Relaxed crystal structures

InSbTe2 (R3m), relaxed in r2SCAN+rVV10:
{"group": "R3m", "cell": {"a": 4.329, "c": 24.197}, "sites": [["In", "3a", 0, 0, 0], ["Sb", "3a", 0, 0, 0.1735], ["Te", "3a", 0, 0, 0.5848], ["Te", "3a", 0, 0, 0.7681]]}
